Relaxed structures from a DFT study of these cases:
- HfCl4 adsorbed on a full inhibitor layer of butanethiol (bound by BuSH → C4H9S* + H*; 2.5 per nm²) on bare TiC(100)
- the reaction HfCl4 → HfCl3* + Cl* at a full inhibitor layer of butanethiol (bound by BuSH → C4H9S* + H*; 2.5 per nm²) on bare TiC(100)
- HfCl4 adsorbed on a full inhibitor layer of butanethiol (bound by BuSH → C4H9S* + H*; 2.5 per nm²), less one molecule per cell, on bare TiC(100)
- the reaction HfCl4 → HfCl3* + Cl* at a full inhibitor layer of butanethiol (bound by BuSH → C4H9S* + H*; 2.5 per nm²), less one molecule per cell, on bare TiC(100)

They can include metastable forms and reference structures, such as a clean host or a free molecule. Learned potentials proposed many of the starting structures, and made any amorphous part.

A slab (C64Cl4H30HfS3Ti52), relaxed in r2SCAN+rVV10 with the first 52 atoms held:
154
Lattice="11.0156 0 0 0 11.0156 0 0 0 25" pbc="T T F"
C 0 0 6
Ti 2.118 0.424 6
C 4.237 0.847 6
Ti 6.355 1.271 6
C 8.473 1.695 6
Ti 10.592 2.118 6
C 1.695 2.542 6
Ti 3.813 2.966 6
C 5.931 3.389 6
Ti 8.05 3.813 6
C 10.168 4.237 6
Ti 1.271 4.66 6
C 3.389 5.084 6
Ti 5.508 5.508 6
C 7.626 5.931 6
Ti 9.745 6.355 6
C 0.847 6.779 6
Ti 2.966 7.203 6
C 5.084 7.626 6
Ti 7.203 8.05 6
C 9.321 8.473 6
Ti 0.424 8.897 6
C 2.542 9.321 6
Ti 4.66 9.745 6
C 6.779 10.168 6
Ti 8.897 10.592 6
Ti 0 0 8.16
C 2.118 0.424 8.16
Ti 4.237 0.847 8.16
C 6.355 1.271 8.16
Ti 8.473 1.695 8.16
C 10.592 2.118 8.16
Ti 1.695 2.542 8.16
C 3.813 2.966 8.16
Ti 5.931 3.389 8.16
C 8.05 3.813 8.16
Ti 10.168 4.237 8.16
C 1.271 4.66 8.16
Ti 3.389 5.084 8.16
C 5.508 5.508 8.16
Ti 7.626 5.931 8.16
C 9.745 6.355 8.16
Ti 0.847 6.779 8.16
C 2.966 7.203 8.16
Ti 5.084 7.626 8.16
C 7.203 8.05 8.16
Ti 9.321 8.473 8.16
C 0.424 8.897 8.16
Ti 2.542 9.321 8.16
C 4.66 9.745 8.16
Ti 6.779 10.168 8.16
C 8.897 10.592 8.16
Ti 2.101 0.434 10.305
C 4.23 0.851 10.342
Ti 6.356 1.253 10.28
C 8.462 1.69 10.323
Ti 10.601 2.112 10.281
C 1.69 2.535 10.323
Ti 3.8 2.957 10.275
C 5.932 3.389 10.323
Ti 8.051 3.808 10.273
C 10.161 4.242 10.309
Ti 1.27 4.647 10.273
C 3.397 5.094 10.308
Ti 5.508 5.506 10.264
C 7.634 5.932 10.318
Ti 9.73 6.362 10.274
C 0.85 6.783 10.341
Ti 2.972 7.186 10.274
C 5.082 7.623 10.337
Ti 7.216 8.049 10.272
C 9.325 8.474 10.331
Ti 0.43 8.914 10.317
Ti 4.653 9.756 10.313
C 6.78 10.18 10.324
Ti 8.904 10.608 10.278
C 0.01 0.003 10.351
C 2.54 9.318 10.386
Ti 5.936 3.399 12.342
Ti 10.163 4.198 12.338
Ti 0.854 6.728 12.343
Ti 5.151 7.637 12.337
Ti 4.205 0.933 12.393
Ti 8.512 1.728 12.378
Ti 1.657 2.611 12.436
C 1.244 4.662 12.431
Ti 3.38 5.007 12.369
Ti 7.63 5.888 12.376
Ti 9.288 8.525 12.38
Ti 6.855 10.136 12.389
Ti 10.948 0.055 12.45
C 10.551 2.143 12.472
C 3.817 2.991 12.476
C 8.047 3.812 12.47
C 5.52 5.487 12.538
C 7.191 8.071 12.471
C 0.41 8.901 12.526
Ti 2.539 9.349 12.472
C 4.675 9.733 12.478
C 8.902 10.595 12.489
C 6.357 1.297 12.617
C 9.752 6.344 12.578
C 2.128 0.482 12.735
C 2.972 7.197 12.728
H 5.815 5.767 13.587
H 0.416 8.74 13.629
H 4.625 9.461 13.556
S 5.892 0.629 14.205
S 9.126 6.719 14.227
S 2.832 6.319 14.309
H 8.252 2.792 14.796
H 0.018 5.365 14.847
Hf 2.062 0.64 14.896
H 8.512 1.043 14.935
H 4.999 7.265 14.993
Cl 1.431 2.97 15.088
Cl 2.629 9.305 15.137
Cl 10.815 10.942 15.178
C 8.058 1.914 15.424
C 10.233 5.84 15.422
C 6.557 1.701 15.529
H 5.972 2.624 15.53
H 5.302 4.866 15.481
C 4.195 6.719 15.5
H 9.627 5.056 15.884
H 0.344 7.593 15.932
C 4.688 5.452 16.176
H 3.768 7.395 16.239
H 6.281 1.144 16.428
H 3.833 4.816 16.431
H 7.331 6.203 16.388
C 10.791 6.81 16.446
H 9.792 2.328 16.605
Cl 3.545 1.035 16.771
C 8.738 2.098 16.783
H 6.439 7.651 16.84
H 1.449 5.542 16.89
H 9.973 7.313 16.973
H 8.042 4.132 17.096
C 6.71 6.646 17.173
H 8.718 1.146 17.323
C 5.482 5.783 17.441
C 0.685 6.098 17.444
C 8.097 3.184 17.636
H 7.079 2.915 17.927
H 5.782 4.848 17.918
H 1.937 7.816 17.868
H 0.107 5.349 17.996
H 4.82 6.293 18.149
H 7.324 6.751 18.069
C 1.345 7.073 18.409
H 8.666 3.354 18.552
H 0.599 7.616 18.994
H 2.006 6.556 19.108

A slab (C64Cl4H30HfS3Ti52), relaxed in r2SCAN+rVV10 with the first 52 atoms held:
154
Lattice="11.0156 0 0 0 11.0156 0 0 0 25" pbc="T T F"
C 0 0 6
Ti 2.118 0.424 6
C 4.237 0.847 6
Ti 6.355 1.271 6
C 8.473 1.695 6
Ti 10.592 2.118 6
C 1.695 2.542 6
Ti 3.813 2.966 6
C 5.931 3.389 6
Ti 8.05 3.813 6
C 10.168 4.237 6
Ti 1.271 4.66 6
C 3.389 5.084 6
Ti 5.508 5.508 6
C 7.626 5.931 6
Ti 9.745 6.355 6
C 0.847 6.779 6
Ti 2.966 7.203 6
C 5.084 7.626 6
Ti 7.203 8.05 6
C 9.321 8.473 6
Ti 0.424 8.897 6
C 2.542 9.321 6
Ti 4.66 9.745 6
C 6.779 10.168 6
Ti 8.897 10.592 6
Ti 0 0 8.16
C 2.118 0.424 8.16
Ti 4.237 0.847 8.16
C 6.355 1.271 8.16
Ti 8.473 1.695 8.16
C 10.592 2.118 8.16
Ti 1.695 2.542 8.16
C 3.813 2.966 8.16
Ti 5.931 3.389 8.16
C 8.05 3.813 8.16
Ti 10.168 4.237 8.16
C 1.271 4.66 8.16
Ti 3.389 5.084 8.16
C 5.508 5.508 8.16
Ti 7.626 5.931 8.16
C 9.745 6.355 8.16
Ti 0.847 6.779 8.16
C 2.966 7.203 8.16
Ti 5.084 7.626 8.16
C 7.203 8.05 8.16
Ti 9.321 8.473 8.16
C 0.424 8.897 8.16
Ti 2.542 9.321 8.16
C 4.66 9.745 8.16
Ti 6.779 10.168 8.16
C 8.897 10.592 8.16
Ti 2.102 0.434 10.305
C 4.229 0.851 10.345
Ti 6.354 1.254 10.28
C 8.465 1.69 10.317
Ti 10.603 2.113 10.278
C 1.691 2.535 10.323
Ti 3.799 2.958 10.275
C 5.933 3.391 10.324
Ti 8.051 3.81 10.271
C 10.16 4.242 10.312
Ti 1.27 4.647 10.273
C 3.397 5.095 10.311
Ti 5.51 5.505 10.264
C 7.635 5.93 10.323
Ti 9.73 6.36 10.276
C 0.85 6.784 10.343
Ti 2.971 7.187 10.277
C 5.083 7.623 10.341
Ti 7.216 8.049 10.272
C 9.326 8.473 10.332
Ti 0.431 8.915 10.32
Ti 4.652 9.756 10.313
C 6.78 10.178 10.321
Ti 8.906 10.604 10.273
C 0.011 0.003 10.35
C 2.54 9.319 10.391
Ti 5.938 3.399 12.343
Ti 10.159 4.192 12.346
Ti 0.852 6.727 12.345
Ti 5.151 7.639 12.342
Ti 10.945 0.059 12.45
Ti 4.21 0.935 12.396
Ti 8.511 1.721 12.357
Ti 1.657 2.611 12.437
C 1.242 4.661 12.433
Ti 3.379 5.008 12.37
Ti 7.63 5.888 12.383
Ti 9.288 8.525 12.383
Ti 6.857 10.137 12.384
C 10.551 2.141 12.465
C 3.819 2.993 12.475
C 8.049 3.799 12.491
C 5.521 5.486 12.547
C 7.192 8.069 12.472
C 0.409 8.904 12.53
Ti 2.538 9.353 12.48
C 4.677 9.735 12.488
C 8.899 10.598 12.486
C 6.356 1.293 12.577
C 9.753 6.343 12.579
C 2.126 0.485 12.748
C 2.973 7.201 12.733
H 5.816 5.798 13.587
H 0.408 8.768 13.636
H 4.629 9.475 13.57
S 5.947 0.665 14.195
S 9.135 6.741 14.225
S 2.804 6.318 14.305
Hf 2.04 0.646 14.903
H 0.063 5.456 14.884
H 7.415 2.408 14.955
H 5.001 7.149 15.046
Cl 1.432 2.982 15.088
Cl 10.761 -0.001 15.182
Cl 2.611 9.306 15.159
H 5.021 4.663 15.351
C 10.266 5.927 15.444
C 6.673 1.785 15.463
C 4.166 6.63 15.53
H 5.851 2.412 15.82
H 9.68 5.143 15.929
H 0.329 7.724 15.906
C 4.564 5.29 16.127
H 7.304 5.508 16.107
H 8.086 0.343 16.175
H 3.764 7.298 16.292
H 3.66 4.756 16.439
C 10.791 6.944 16.439
C 7.266 0.944 16.581
H 8.445 3.532 16.619
H 6.747 7.098 16.62
Cl 3.607 1.067 16.707
H 9.69 2.306 16.849
H 6.5 0.252 16.945
H 1.481 5.742 16.937
C 6.852 6.057 16.938
H 9.955 7.443 16.943
C 8.843 2.803 17.329
C 5.514 5.434 17.315
C 0.692 6.287 17.468
C 7.771 1.802 17.741
H 5.679 4.44 17.741
H 7.552 6.037 17.776
H 1.882 8.054 17.869
H 0.13 5.533 18.029
H 5.029 6.029 18.097
H 6.921 2.327 18.192
H 9.219 3.359 18.19
C 1.307 7.305 18.419
H 8.166 1.136 18.513
H 0.534 7.835 18.981
H 1.973 6.826 19.139

A slab (C64H30S3Ti52), relaxed in r2SCAN+rVV10 with the first 52 atoms held:
149
Lattice="11.0156 0 0 0 11.0156 0 0 0 25" pbc="T T F"
C 0 0 6
Ti 2.118 0.424 6
C 4.237 0.847 6
Ti 6.355 1.271 6
C 8.473 1.695 6
Ti 10.592 2.118 6
C 1.695 2.542 6
Ti 3.813 2.966 6
C 5.931 3.389 6
Ti 8.05 3.813 6
C 10.168 4.237 6
Ti 1.271 4.66 6
C 3.389 5.084 6
Ti 5.508 5.508 6
C 7.626 5.931 6
Ti 9.745 6.355 6
C 0.847 6.779 6
Ti 2.966 7.203 6
C 5.084 7.626 6
Ti 7.203 8.05 6
C 9.321 8.473 6
Ti 0.424 8.897 6
C 2.542 9.321 6
Ti 4.66 9.745 6
C 6.779 10.168 6
Ti 8.897 10.592 6
Ti 0 0 8.16
C 2.118 0.424 8.16
Ti 4.237 0.847 8.16
C 6.355 1.271 8.16
Ti 8.473 1.695 8.16
C 10.592 2.118 8.16
Ti 1.695 2.542 8.16
C 3.813 2.966 8.16
Ti 5.931 3.389 8.16
C 8.05 3.813 8.16
Ti 10.168 4.237 8.16
C 1.271 4.66 8.16
Ti 3.389 5.084 8.16
C 5.508 5.508 8.16
Ti 7.626 5.931 8.16
C 9.745 6.355 8.16
Ti 0.847 6.779 8.16
C 2.966 7.203 8.16
Ti 5.084 7.626 8.16
C 7.203 8.05 8.16
Ti 9.321 8.473 8.16
C 0.424 8.897 8.16
Ti 2.542 9.321 8.16
C 4.66 9.745 8.16
Ti 6.779 10.168 8.16
C 8.897 10.592 8.16
C 0.001 0.003 10.324
Ti 2.108 0.443 10.272
C 4.239 0.854 10.33
Ti 6.344 1.255 10.286
C 8.469 1.689 10.326
Ti 10.595 2.121 10.265
C 1.691 2.543 10.317
Ti 3.804 2.963 10.276
C 5.93 3.387 10.333
Ti 8.056 3.807 10.282
C 10.166 4.238 10.325
Ti 1.269 4.647 10.281
C 3.396 5.089 10.332
Ti 5.51 5.497 10.274
C 7.635 5.927 10.33
Ti 9.731 6.359 10.285
C 0.846 6.782 10.349
Ti 2.978 7.178 10.284
C 5.085 7.62 10.337
Ti 7.215 8.047 10.283
C 9.33 8.474 10.338
Ti 0.415 8.908 10.283
C 2.542 9.321 10.344
Ti 4.66 9.764 10.288
C 6.773 10.177 10.338
Ti 8.901 10.602 10.276
Ti 5.933 3.389 12.347
Ti 0.849 6.734 12.346
Ti 5.15 7.641 12.34
Ti 2.525 9.387 12.341
Ti 11.005 0.052 12.373
Ti 4.165 0.905 12.406
Ti 8.524 1.705 12.368
Ti 1.679 2.546 12.385
Ti 10.176 4.18 12.368
Ti 3.363 5.015 12.411
Ti 7.63 5.887 12.387
Ti 9.295 8.536 12.401
Ti 6.846 10.138 12.39
C 2.112 0.443 12.509
C 10.592 2.117 12.513
C 3.796 2.972 12.507
C 8.057 3.793 12.5
C 1.257 4.644 12.504
C 7.195 8.071 12.487
C 4.667 9.729 12.542
C 8.912 10.597 12.506
C 6.37 1.289 12.597
C 5.516 5.501 12.571
C 9.753 6.335 12.597
C 2.959 7.22 12.622
C 0.423 8.91 12.564
H 5.879 5.349 13.627
H 0.68 9.078 13.644
H 4.3 9.783 13.599
S 9.121 6.753 14.231
S 5.873 0.838 14.257
S 2.913 6.608 14.298
H 5.172 7.579 14.669
H 0.016 5.422 14.908
H 7.141 2.758 14.954
H 5.387 2.986 15.199
C 6.227 2.293 15.333
C 4.277 7.399 15.281
C 10.257 5.962 15.463
H 3.915 8.372 15.628
H 0.431 7.712 15.781
H 9.654 5.239 16.015
H 5.176 5.615 16.05
H 6.662 8.505 16.193
H 7.534 4.444 16.428
C 4.643 6.489 16.443
C 10.859 7.009 16.381
H 7.402 6.941 16.499
C 6.356 1.864 16.784
H 7.238 1.223 16.889
H 1.452 5.709 16.936
H 3.726 6.112 16.908
H 10.065 7.591 16.86
C 6.812 7.739 16.957
H 5.488 1.259 17.065
H 8.584 3.407 17.392
C 7.648 3.972 17.407
C 0.74 6.374 17.438
C 5.494 7.197 17.497
H 2.117 8.036 17.611
C 6.468 3.063 17.728
H 5.538 3.64 17.686
H 7.409 8.185 17.755
H 4.907 8.013 17.935
H 7.75 4.771 18.146
H 0.136 5.738 18.095
H 5.692 6.491 18.311
C 1.491 7.414 18.257
H 6.557 2.693 18.754
H 0.799 8.079 18.78
H 2.139 6.95 19.004

A slab (C64H30S3Ti52), relaxed in r2SCAN+rVV10 with the first 52 atoms held:
149
Lattice="11.0156 0 0 0 11.0156 0 0 0 25" pbc="T T F"
C 0 0 6
Ti 2.118 0.424 6
C 4.237 0.847 6
Ti 6.355 1.271 6
C 8.473 1.695 6
Ti 10.592 2.118 6
C 1.695 2.542 6
Ti 3.813 2.966 6
C 5.931 3.389 6
Ti 8.05 3.813 6
C 10.168 4.237 6
Ti 1.271 4.66 6
C 3.389 5.084 6
Ti 5.508 5.508 6
C 7.626 5.931 6
Ti 9.745 6.355 6
C 0.847 6.779 6
Ti 2.966 7.203 6
C 5.084 7.626 6
Ti 7.203 8.05 6
C 9.321 8.473 6
Ti 0.424 8.897 6
C 2.542 9.321 6
Ti 4.66 9.745 6
C 6.779 10.168 6
Ti 8.897 10.592 6
Ti 0 0 8.16
C 2.118 0.424 8.16
Ti 4.237 0.847 8.16
C 6.355 1.271 8.16
Ti 8.473 1.695 8.16
C 10.592 2.118 8.16
Ti 1.695 2.542 8.16
C 3.813 2.966 8.16
Ti 5.931 3.389 8.16
C 8.05 3.813 8.16
Ti 10.168 4.237 8.16
C 1.271 4.66 8.16
Ti 3.389 5.084 8.16
C 5.508 5.508 8.16
Ti 7.626 5.931 8.16
C 9.745 6.355 8.16
Ti 0.847 6.779 8.16
C 2.966 7.203 8.16
Ti 5.084 7.626 8.16
C 7.203 8.05 8.16
Ti 9.321 8.473 8.16
C 0.424 8.897 8.16
Ti 2.542 9.321 8.16
C 4.66 9.745 8.16
Ti 6.779 10.168 8.16
C 8.897 10.592 8.16
C -0.001 0.004 10.323
Ti 2.107 0.442 10.268
C 4.241 0.852 10.328
Ti 6.346 1.255 10.284
C 8.468 1.688 10.331
Ti 10.593 2.122 10.266
C 1.691 2.539 10.311
Ti 3.809 2.96 10.274
C 5.932 3.386 10.335
Ti 8.057 3.806 10.289
C 10.166 4.241 10.329
Ti 1.266 4.649 10.284
C 3.398 5.087 10.332
Ti 5.512 5.502 10.273
C 7.637 5.926 10.334
Ti 9.733 6.36 10.281
C 0.845 6.785 10.348
Ti 2.965 7.18 10.281
C 5.083 7.618 10.337
Ti 7.219 8.044 10.283
C 9.331 8.47 10.338
Ti 0.414 8.905 10.284
C 2.54 9.319 10.338
Ti 4.664 9.761 10.289
C 6.776 10.177 10.334
Ti 8.9 10.604 10.278
Ti 5.149 7.635 12.338
Ti 2.527 9.386 12.331
Ti 11.005 0.05 12.371
Ti 4.159 0.903 12.402
Ti 8.522 1.707 12.381
Ti 1.682 2.542 12.374
Ti 5.938 3.384 12.357
Ti 10.183 4.179 12.383
Ti 3.373 5.002 12.391
Ti 7.632 5.878 12.392
Ti 0.856 6.74 12.371
Ti 9.296 8.538 12.405
Ti 6.852 10.135 12.39
C 2.115 0.438 12.507
C 10.592 2.116 12.521
C 3.799 2.968 12.505
C 8.054 3.793 12.498
C 1.277 4.632 12.464
C 7.194 8.069 12.481
C 4.66 9.73 12.5
C 8.914 10.594 12.507
C 6.372 1.287 12.638
C 5.521 5.474 12.575
C 2.977 7.212 12.635
C 0.423 8.913 12.567
C 9.763 6.33 12.656
H 5.769 5.79 13.626
H 0.658 9.161 13.638
H 4.365 9.577 13.567
S 5.831 0.668 14.231
S 2.569 6.58 14.265
S 9.081 6.823 14.251
H 0.168 4.626 14.513
H 5.302 7.887 14.683
H 8.224 2.49 14.978
H 5.795 2.871 15.155
H 2.966 8.767 15.235
H 9.687 4.107 15.318
H 1.613 2.811 15.438
C 10.579 4.731 15.426
C 6.228 1.926 15.497
C 3.291 7.753 15.496
C 10.193 6.184 15.574
H 0.061 6.828 15.579
C 4.798 7.666 15.638
H 7.306 8.858 15.743
C 7.7 2.04 15.834
H 5.088 6.642 15.9
H 8.121 1.041 15.983
H 7.631 4.788 16.037
H 0.122 2.126 16.076
C 0.943 2.811 16.304
H 5.646 1.599 16.367
H 2.798 7.483 16.436
H 5.026 9.664 16.385
H 9.618 6.37 16.488
C 0.426 4.218 16.577
H 1.274 4.9 16.715
C 6.876 8.609 16.717
C 5.354 8.654 16.659
H 6.244 4.277 16.995
C 7.336 4.302 16.972
H 7.224 7.608 16.986
C 7.931 2.899 17.079
H 1.498 2.412 17.155
H 9.007 2.966 17.259
H 10.869 4.244 17.512
H 7.269 9.313 17.453
H 4.925 8.441 17.644
H 7.665 4.932 17.802
H 7.507 2.388 17.95

A slab (C64Cl4H30HfS3Ti52), relaxed in r2SCAN+rVV10 with the first 52 atoms held:
154
Lattice="11.0156 0 0 0 11.0156 0 0 0 25" pbc="T T F"
C 0 0 6
Ti 2.118 0.424 6
C 4.237 0.847 6
Ti 6.355 1.271 6
C 8.473 1.695 6
Ti 10.592 2.118 6
C 1.695 2.542 6
Ti 3.813 2.966 6
C 5.931 3.389 6
Ti 8.05 3.813 6
C 10.168 4.237 6
Ti 1.271 4.66 6
C 3.389 5.084 6
Ti 5.508 5.508 6
C 7.626 5.931 6
Ti 9.745 6.355 6
C 0.847 6.779 6
Ti 2.966 7.203 6
C 5.084 7.626 6
Ti 7.203 8.05 6
C 9.321 8.473 6
Ti 0.424 8.897 6
C 2.542 9.321 6
Ti 4.66 9.745 6
C 6.779 10.168 6
Ti 8.897 10.592 6
Ti 0 0 8.16
C 2.118 0.424 8.16
Ti 4.237 0.847 8.16
C 6.355 1.271 8.16
Ti 8.473 1.695 8.16
C 10.592 2.118 8.16
Ti 1.695 2.542 8.16
C 3.813 2.966 8.16
Ti 5.931 3.389 8.16
C 8.05 3.813 8.16
Ti 10.168 4.237 8.16
C 1.271 4.66 8.16
Ti 3.389 5.084 8.16
C 5.508 5.508 8.16
Ti 7.626 5.931 8.16
C 9.745 6.355 8.16
Ti 0.847 6.779 8.16
C 2.966 7.203 8.16
Ti 5.084 7.626 8.16
C 7.203 8.05 8.16
Ti 9.321 8.473 8.16
C 0.424 8.897 8.16
Ti 2.542 9.321 8.16
C 4.66 9.745 8.16
Ti 6.779 10.168 8.16
C 8.897 10.592 8.16
C 11.014 0.009 10.335
Ti 2.101 0.429 10.294
C 4.242 0.849 10.333
Ti 6.362 1.253 10.272
C 8.475 1.7 10.324
Ti 10.602 2.125 10.271
C 1.683 2.546 10.329
Ti 3.805 2.963 10.27
C 5.93 3.382 10.327
Ti 8.059 3.809 10.281
C 10.17 4.238 10.345
Ti 1.271 4.643 10.291
C 3.394 5.087 10.323
Ti 5.498 5.498 10.277
C 7.634 5.932 10.326
Ti 9.738 6.376 10.275
Ti 2.976 7.2 10.293
C 5.074 7.623 10.341
Ti 7.205 8.045 10.268
C 9.326 8.463 10.314
Ti 0.438 8.899 10.301
Ti 4.643 9.749 10.298
C 6.77 10.175 10.312
Ti 8.9 10.606 10.277
C 0.852 6.788 10.352
C 2.544 9.313 10.363
Ti 5.932 3.393 12.343
Ti 10.98 0 12.379
Ti 4.182 0.887 12.355
Ti 8.468 1.733 12.38
Ti 1.738 2.55 12.43
Ti 10.167 4.238 12.384
Ti 3.372 5.023 12.396
Ti 7.623 5.9 12.358
Ti 0.861 6.739 12.358
Ti 5.135 7.635 12.36
Ti 9.272 8.53 12.374
Ti 6.818 10.116 12.364
C 8.895 10.566 12.423
C 2.123 0.46 12.459
C 3.808 2.962 12.494
C 8.035 3.82 12.461
C 1.259 4.674 12.482
C 5.528 5.498 12.51
C 7.178 8.063 12.463
C 0.397 8.925 12.52
Ti 2.521 9.415 12.518
C 4.674 9.753 12.53
C 6.356 1.283 12.607
C 9.757 6.342 12.621
C 10.572 2.121 12.745
C 2.957 7.198 12.688
H 5.724 5.223 13.579
H 0.545 8.952 13.625
H 4.541 9.929 13.624
S 6.999 0.795 14.207
S 3.115 6.516 14.344
S 9.22 6.901 14.252
H 5.516 7.194 14.547
Hf 10.658 2.034 14.843
Cl 2.466 9.7 15.008
C 4.605 7.251 15.166
H 0.379 7.377 15.189
H 4.872 1.129 15.333
Cl 1.858 2.665 15.296
H 10.993 5.645 15.338
H 4.332 8.293 15.334
C 10.608 6.661 15.444
C 5.899 1.45 15.536
H 5.954 2.539 15.487
Cl 10.326 10.839 15.521
H 4.97 4.511 15.747
H 6.527 5.344 15.746
Cl 9.209 3.539 15.93
H 6.122 9.885 16.184
C 5.605 5.195 16.324
C 4.894 6.533 16.476
C 10.06 6.917 16.84
C 6.428 0.9 16.857
H 7.515 1.031 16.878
H 1.818 7.591 16.944
H 9.694 7.948 16.901
H 9.203 6.257 17.007
H 3.96 6.405 17.036
H 5.522 7.202 17.077
C 6.049 10.454 17.119
H 3.899 10.802 17.088
H 6.561 3.683 17.558
H 6.03 1.52 17.666
C 5.953 4.58 17.672
C 4.652 10.324 17.715
H 0.467 5.649 17.834
H 4.353 9.279 17.822
H 6.783 10.012 17.798
C 0.096 6.677 17.924
C 1.257 7.662 17.877
H 0.901 8.693 17.95
H 5.052 4.315 18.229
H 6.526 5.286 18.28
H 1.951 7.487 18.702
H 4.618 10.786 18.705
H 10.615 6.739 18.897

A slab (C64Cl4H30HfS3Ti52), relaxed in r2SCAN+rVV10 with the first 52 atoms held:
154
Lattice="11.0156 0 0 0 11.0156 0 0 0 25" pbc="T T F"
C 0 0 6
Ti 2.118 0.424 6
C 4.237 0.847 6
Ti 6.355 1.271 6
C 8.473 1.695 6
Ti 10.592 2.118 6
C 1.695 2.542 6
Ti 3.813 2.966 6
C 5.931 3.389 6
Ti 8.05 3.813 6
C 10.168 4.237 6
Ti 1.271 4.66 6
C 3.389 5.084 6
Ti 5.508 5.508 6
C 7.626 5.931 6
Ti 9.745 6.355 6
C 0.847 6.779 6
Ti 2.966 7.203 6
C 5.084 7.626 6
Ti 7.203 8.05 6
C 9.321 8.473 6
Ti 0.424 8.897 6
C 2.542 9.321 6
Ti 4.66 9.745 6
C 6.779 10.168 6
Ti 8.897 10.592 6
Ti 0 0 8.16
C 2.118 0.424 8.16
Ti 4.237 0.847 8.16
C 6.355 1.271 8.16
Ti 8.473 1.695 8.16
C 10.592 2.118 8.16
Ti 1.695 2.542 8.16
C 3.813 2.966 8.16
Ti 5.931 3.389 8.16
C 8.05 3.813 8.16
Ti 10.168 4.237 8.16
C 1.271 4.66 8.16
Ti 3.389 5.084 8.16
C 5.508 5.508 8.16
Ti 7.626 5.931 8.16
C 9.745 6.355 8.16
Ti 0.847 6.779 8.16
C 2.966 7.203 8.16
Ti 5.084 7.626 8.16
C 7.203 8.05 8.16
Ti 9.321 8.473 8.16
C 0.424 8.897 8.16
Ti 2.542 9.321 8.16
C 4.66 9.745 8.16
Ti 6.779 10.168 8.16
C 8.897 10.592 8.16
C 0 0.009 10.337
Ti 2.102 0.428 10.296
C 4.242 0.85 10.333
Ti 6.362 1.253 10.274
C 8.477 1.7 10.327
Ti 10.603 2.124 10.271
C 1.683 2.545 10.33
Ti 3.806 2.962 10.27
C 5.931 3.383 10.327
Ti 8.059 3.811 10.281
C 10.17 4.239 10.346
Ti 1.27 4.643 10.291
C 3.391 5.088 10.32
Ti 5.492 5.497 10.275
C 7.632 5.931 10.328
Ti 9.736 6.375 10.277
Ti 2.976 7.203 10.292
C 5.075 7.622 10.345
Ti 7.207 8.044 10.27
C 9.328 8.464 10.319
Ti 0.439 8.9 10.302
Ti 4.645 9.748 10.3
C 6.771 10.176 10.311
Ti 8.903 10.606 10.279
C 0.853 6.789 10.353
C 2.545 9.313 10.368
Ti 5.938 3.397 12.343
Ti 10.982 0.002 12.387
Ti 4.184 0.887 12.354
Ti 8.472 1.735 12.379
Ti 1.738 2.551 12.43
Ti 10.17 4.238 12.386
Ti 3.368 5.022 12.391
Ti 7.626 5.898 12.365
Ti 0.861 6.741 12.359
Ti 5.143 7.634 12.367
Ti 9.274 8.531 12.38
Ti 6.821 10.12 12.365
C 8.896 10.568 12.428
C 2.125 0.46 12.465
C 3.809 2.964 12.495
C 8.041 3.82 12.46
C 1.263 4.676 12.477
C 5.548 5.504 12.52
C 7.182 8.066 12.461
C 0.402 8.927 12.535
Ti 2.527 9.417 12.527
C 4.678 9.756 12.528
C 6.36 1.287 12.594
C 9.762 6.341 12.63
C 10.575 2.122 12.749
C 2.962 7.196 12.693
H 5.315 5.098 13.54
H 0.576 8.928 13.638
H 4.558 9.913 13.626
S 6.97 0.788 14.206
S 3.088 6.507 14.349
S 9.213 6.898 14.259
H 5.502 7.063 14.536
Hf 10.663 2.033 14.848
Cl 2.53 9.722 15.041
H 4.767 0.999 15.191
C 4.602 7.195 15.159
H 0.359 7.372 15.221
Cl 1.858 2.682 15.302
H 4.384 8.253 15.3
H 5.758 2.462 15.444
H 10.973 5.639 15.357
C 5.76 1.371 15.471
C 10.586 6.654 15.465
Cl 10.356 10.828 15.508
H 6.328 5.122 15.731
Cl 9.187 3.508 15.939
H 4.703 4.442 15.853
H 6.768 9.864 16.191
C 5.429 5.088 16.362
C 4.856 6.495 16.485
H 5.098 9.997 16.725
C 6.186 0.829 16.828
C 10.025 6.9 16.857
H 9.651 7.929 16.922
C 6.121 10.324 16.947
H 9.172 6.233 17.015
H 5.564 7.12 17.043
H 1.756 7.636 16.981
H 7.2 1.181 17.056
H 3.932 6.48 17.074
H 5.525 1.275 17.579
H 6.262 3.525 17.626
C 5.79 4.503 17.72
H 0.448 5.641 17.84
C 0.058 6.661 17.945
C 1.2 7.668 17.92
H 0.825 8.689 18.028
H 6.491 5.155 18.247
H 4.902 4.392 18.348
C 6.541 9.856 18.334
H 6.502 8.769 18.42
H 7.563 10.17 18.558
H 1.904 7.481 18.734
H 10.571 6.699 18.917
H 5.887 10.273 19.104
